Relaxed structures: P42/nmc HfO2(001) on C2/m Al2O3(100)

5 cells of HfO2(001) on 4 of Al2O3(100), with [2-10] along [021]; the film is strained by +3.0% and −0.5% in the plane and −0.3% along its normal. The learned potential PET-MAD placed the film on the substrate, for up to three pairs of terminations. DFT then relaxed up to 6 Å on each side of the interface, with the rest of the substrate held and the rest of the film rigid, and the same atoms of each slab alone.

The interface (64 Al, 35 Hf and 166 O atoms), relaxed in r2SCAN+rVV10:
265
Lattice="5.8057 5.6097 0 -5.8057 5.6097 0 0 0 53.76" pbc="T T F"
O -4.355 4.311 6.582
O -1.452 4.311 6.582
O 1.451 4.311 6.582
O 4.354 4.311 6.582
O -4.354 6.749 6.557
O -1.451 6.749 6.557
O 1.452 6.749 6.557
O 4.355 6.749 6.557
Al -2.903 5.534 6.815
Al 0 5.534 6.815
Al 2.903 5.534 6.815
Al 0 11.144 6.815
Al -1.451 2.719 7.395
Al 1.452 2.719 7.395
Al -1.451 8.329 7.395
Al 1.452 8.329 7.395
O 0.001 2.703 8.41
O -2.902 8.312 8.41
O 0.001 8.312 8.41
O 2.903 8.312 8.41
O -2.902 5.559 8.634
O 0.001 5.559 8.634
O 2.904 5.559 8.634
O 0.001 11.168 8.634
Al -4.354 5.522 9.601
Al -1.451 5.522 9.601
Al 1.452 5.522 9.601
Al 4.355 5.522 9.601
Al 0.001 2.798 10.292
Al -2.902 8.408 10.292
Al 0.001 8.408 10.292
Al 2.904 8.408 10.292
O -1.451 3.965 10.385
O 1.452 3.965 10.385
O -1.451 9.575 10.385
O 1.452 9.575 10.385
O -1.451 1.454 10.49
O 1.452 1.454 10.49
O -1.451 7.064 10.49
O 1.452 7.064 10.49
O 0 2.636 12.238
O -2.903 8.245 12.238
O 0 8.245 12.238
O 2.903 8.245 12.238
O 0 0.106 12.366
O -2.903 5.715 12.366
O 0 5.715 12.366
O 2.903 5.715 12.366
Al -4.354 6.894 12.408
Al -1.451 6.894 12.408
Al 1.451 6.894 12.408
Al 4.354 6.894 12.408
Al -2.903 4.162 13.176
Al 0 4.162 13.176
Al 2.903 4.162 13.176
Al 0 9.772 13.176
O -1.451 4.113 14.158
O 1.451 4.113 14.158
O -1.451 9.723 14.158
O 1.451 9.723 14.158
O -1.451 1.406 14.267
O 1.451 1.406 14.267
O -1.451 7.016 14.267
O 1.451 7.016 14.267
Al 0 1.357 15.248
Al -2.903 6.966 15.248
Al 0 6.966 15.248
Al 2.903 6.966 15.248
Al -4.354 4.235 16.017
Al -1.451 4.235 16.017
Al 1.451 4.235 16.017
Al 4.354 4.235 16.017
O -2.903 5.413 16.058
O 0 5.413 16.058
O 2.903 5.413 16.058
O 0 11.023 16.058
O -2.903 2.883 16.186
O 0 2.883 16.186
O 2.903 2.883 16.186
O 0 8.493 16.186
O -1.451 4.061 17.94
O 1.451 4.061 17.94
O -1.451 9.671 17.94
O 1.451 9.671 17.94
O -1.451 1.531 18.068
O 1.451 1.531 18.068
Al 0 2.709 18.11
O -1.451 7.141 18.068
O 1.451 7.141 18.068
Al -2.903 8.319 18.11
Al 0 8.319 18.11
Al 2.903 8.319 18.11
Al -4.354 5.587 18.878
Al -1.451 5.587 18.878
Al 1.451 5.587 18.878
Al 4.354 5.587 18.878
O -2.903 5.538 19.86
O 0 5.538 19.86
O 2.903 5.538 19.86
O 0 11.148 19.86
O -2.903 2.831 19.968
O 0 2.831 19.968
O 2.903 2.831 19.968
O 0 8.441 19.968
Al -1.451 2.782 20.95
Al 1.451 2.782 20.95
Al -1.451 8.392 20.95
Al 1.451 8.392 20.95
Al 0 0.05 21.718
Al -2.903 5.66 21.718
Al 0 5.66 21.718
Al 2.903 5.66 21.718
O -4.354 6.838 21.76
O -1.451 6.838 21.76
O 1.451 6.838 21.76
O 4.354 6.838 21.76
O -4.354 4.308 21.888
O -1.451 4.308 21.888
O 1.451 4.308 21.888
O 4.354 4.308 21.888
O -2.924 5.485 23.644
O 0.009 5.461 23.631
O 2.923 5.486 23.645
O -0.01 8.598 23.744
O -0.012 11.121 23.663
O 0.014 2.943 23.8
O -2.884 2.968 23.772
O 2.889 2.964 23.762
Al -1.435 4.128 23.817
Al 1.46 4.133 23.843
Al -1.465 9.757 23.838
Al 1.446 9.756 23.814
Al 0.001 7.024 24.48
Al -0.001 1.405 24.649
Al -2.963 7.022 24.559
Al 2.967 7.017 24.561
O -1.462 6.965 25.425
O 1.467 6.976 25.426
O -4.362 6.972 25.633
O 4.361 6.99 25.646
O -1.42 4.217 25.683
O 1.498 4.224 25.735
O -4.392 4.27 25.673
O 4.319 4.273 25.728
Al -2.909 4.228 26.611
Al 0.025 4.2 26.694
Al -0.022 9.827 26.696
Al 2.911 4.224 26.8
Al -1.438 6.964 27.211
Al 1.43 7.052 27.207
O 0.051 5.808 27.441
O -0.037 8.199 27.369
O -2.838 5.73 27.517
Al -4.314 6.959 27.548
O 2.809 8.313 27.477
Al -1.494 1.51 27.566
O 0.026 2.671 27.627
O -2.838 8.202 27.568
O 2.865 5.846 27.658
O -0.014 0.047 27.78
O -4.242 6.719 29.509
O -1.682 1.854 29.557
O 2.747 4.213 29.72
O -0.874 5.374 29.798
O 0.469 8.71 29.832
Hf -4.829 4.947 30.383
Hf 3.335 5.89 30.539
Hf -1.357 3.667 30.589
Hf 2.157 2.635 30.659
Hf -0.168 7.052 30.72
O -3.171 4.221 31.348
O 5.067 5.259 31.414
O 0.375 3.129 31.504
O 1.591 6.375 31.459
O -1.97 7.535 31.538
O -1.933 1.911 32.185
O -4.307 6.398 32.153
O 2.708 4.125 32.306
O -0.817 5.25 32.325
O 0.319 8.398 32.392
Hf -0.257 1.297 33.133
Hf -2.624 5.804 33.12
Hf 0.899 4.649 33.17
Hf 2.088 7.986 33.174
Hf -1.41 9.118 33.192
O 0.642 2.858 34.121
O -2.87 4.015 34.076
O 5.277 5.131 34.097
O 1.823 6.225 34.138
O -1.709 7.338 34.154
O -1.477 1.71 34.893
O 3.209 3.937 34.934
O -0.264 5.05 34.931
O -3.811 6.19 34.895
O 0.888 8.426 34.938
Hf -0.54 3.269 35.895
Hf -4.024 4.391 35.895
Hf 4.104 5.513 35.895
Hf 0.621 6.635 35.895
Hf -2.862 7.757 35.895
O 1.202 2.709 36.904
O -2.281 3.831 36.904
O 2.363 6.075 36.904
O -1.12 7.197 36.904
O 0.041 10.562 36.904
O -1.12 1.587 37.433
O 3.525 3.831 37.433
O 0.041 4.953 37.433
O -3.442 6.075 37.433
O 1.203 8.319 37.433
Hf 0.621 1.024 38.443
Hf 1.782 4.39 38.443
Hf -1.701 5.512 38.443
Hf 2.943 7.756 38.443
Hf -0.54 8.878 38.443
O 1.204 2.707 39.484
O -2.279 3.829 39.484
O 2.365 6.073 39.484
O -1.118 7.195 39.484
O 0.043 10.561 39.484
O -1.12 1.586 39.99
O 3.525 3.83 39.99
O 0.042 4.952 39.99
O -3.442 6.074 39.99
O 1.203 8.318 39.99
Hf -0.54 3.269 41.031
Hf -4.024 4.391 41.031
Hf 4.104 5.513 41.031
Hf 0.621 6.635 41.031
Hf -2.862 7.757 41.031
O 1.204 2.715 42.01
O -2.28 3.837 42.01
O 2.365 6.081 42.01
O -1.118 7.203 42.01
O 0.043 10.568 42.01
O -1.117 1.589 42.641
O 3.527 3.833 42.641
O 0.044 4.955 42.641
O -3.44 6.077 42.641
O 1.205 8.321 42.641
Hf 0.616 1.016 43.603
Hf 1.778 4.381 43.603
Hf -1.706 5.503 43.603
Hf 2.939 7.747 43.603
Hf -0.545 8.869 43.603
O 1.234 2.689 44.575
O -2.249 3.811 44.575
O 2.395 6.054 44.575
O -1.088 7.176 44.575
O 0.073 10.542 44.575
O -1.077 1.563 45.339
O 3.568 3.807 45.339
O 0.084 4.929 45.339
O -3.399 6.051 45.339
O 1.246 8.295 45.339
Hf -0.503 3.248 46.268
Hf -3.986 4.37 46.268
Hf 4.142 5.492 46.268
Hf 0.658 6.614 46.268
Hf -2.825 7.736 46.268
O 1.241 2.686 47.165
O -2.243 3.808 47.165
O 2.402 6.052 47.165
O -1.082 7.173 47.165
O 0.08 10.539 47.165

The strained slab of P42/nmc HfO2(001) alone (35 Hf and 70 O atoms), relaxed in r2SCAN+rVV10:
105
Lattice="5.8057 5.6097 0 -5.8057 5.6097 0 0 0 30.72" pbc="T T F"
O 2.621 4.149 6.616
O -0.862 5.271 6.616
O -4.346 6.393 6.616
O 3.783 7.514 6.616
O 0.299 8.636 6.616
Hf 2.047 2.479 7.554
Hf -1.436 3.601 7.554
Hf 3.208 5.845 7.554
Hf -0.275 6.967 7.554
Hf 0.886 10.333 7.554
O 0.288 2.985 8.428
O -3.196 4.107 8.428
O 4.932 5.229 8.428
O 1.449 6.351 8.428
O -2.034 7.473 8.428
O 2.611 4.066 9.222
O -0.872 5.188 9.222
O -4.356 6.31 9.223
O 3.772 7.433 9.222
O 0.288 8.554 9.223
Hf -0.322 1.275 10.114
Hf 0.839 4.641 10.114
Hf -2.644 5.763 10.114
Hf 2 8.007 10.114
Hf -1.483 9.129 10.114
O 0.588 2.85 11.072
O -2.896 3.973 11.072
O 5.232 5.094 11.072
O 1.749 6.216 11.072
O -1.735 7.338 11.072
O -1.487 1.673 11.887
O 3.158 3.917 11.887
O -0.326 5.038 11.887
O -3.809 6.16 11.887
O 0.836 8.404 11.887
Hf -0.557 3.238 12.862
Hf -4.04 4.36 12.862
Hf 4.088 5.482 12.862
Hf 0.604 6.604 12.862
Hf -2.879 7.726 12.862
O 1.185 2.678 13.87
O -2.298 3.8 13.87
O 2.346 6.044 13.87
O -1.137 7.166 13.87
O 0.024 10.531 13.87
O -1.137 1.556 14.399
O 3.508 3.8 14.399
O 0.025 4.922 14.399
O -3.459 6.044 14.399
O 1.186 8.288 14.399
Hf 0.604 0.993 15.409
Hf 1.765 4.359 15.409
Hf -1.718 5.481 15.409
Hf 2.926 7.725 15.409
Hf -0.557 8.847 15.409
O 1.187 2.676 16.451
O -2.296 3.798 16.451
O 2.349 6.042 16.451
O -1.135 7.164 16.451
O 0.026 10.53 16.451
O -1.136 1.555 16.957
O 3.508 3.799 16.957
O 0.025 4.921 16.957
O -3.459 6.043 16.957
O 1.186 8.287 16.957
Hf -0.557 3.238 17.998
Hf -4.04 4.36 17.998
Hf 4.088 5.482 17.998
Hf 0.604 6.604 17.998
Hf -2.879 7.726 17.998
O 1.187 2.684 18.976
O -2.296 3.806 18.976
O 2.348 6.05 18.976
O -1.135 7.172 18.976
O 0.026 10.537 18.976
O -1.134 1.558 19.608
O 3.51 3.802 19.608
O 0.027 4.924 19.608
O -3.456 6.046 19.608
O 1.188 8.29 19.608
Hf 0.6 0.984 20.57
Hf 1.761 4.35 20.57
Hf -1.723 5.472 20.57
Hf 2.922 7.716 20.57
Hf -0.561 8.838 20.57
O 1.218 2.658 21.542
O -2.266 3.78 21.542
O 2.379 6.023 21.542
O -1.105 7.145 21.542
O 0.056 10.511 21.542
O -1.093 1.532 22.305
O 3.551 3.776 22.305
O 0.068 4.898 22.305
O -3.416 6.02 22.305
O 1.229 8.264 22.305
Hf -0.519 3.217 23.234
Hf -4.003 4.339 23.234
Hf 4.125 5.461 23.234
Hf 0.642 6.582 23.234
Hf -2.842 7.705 23.234
O 1.224 2.655 24.131
O -2.259 3.776 24.131
O 2.385 6.02 24.131
O -1.098 7.142 24.131
O 0.063 10.508 24.131
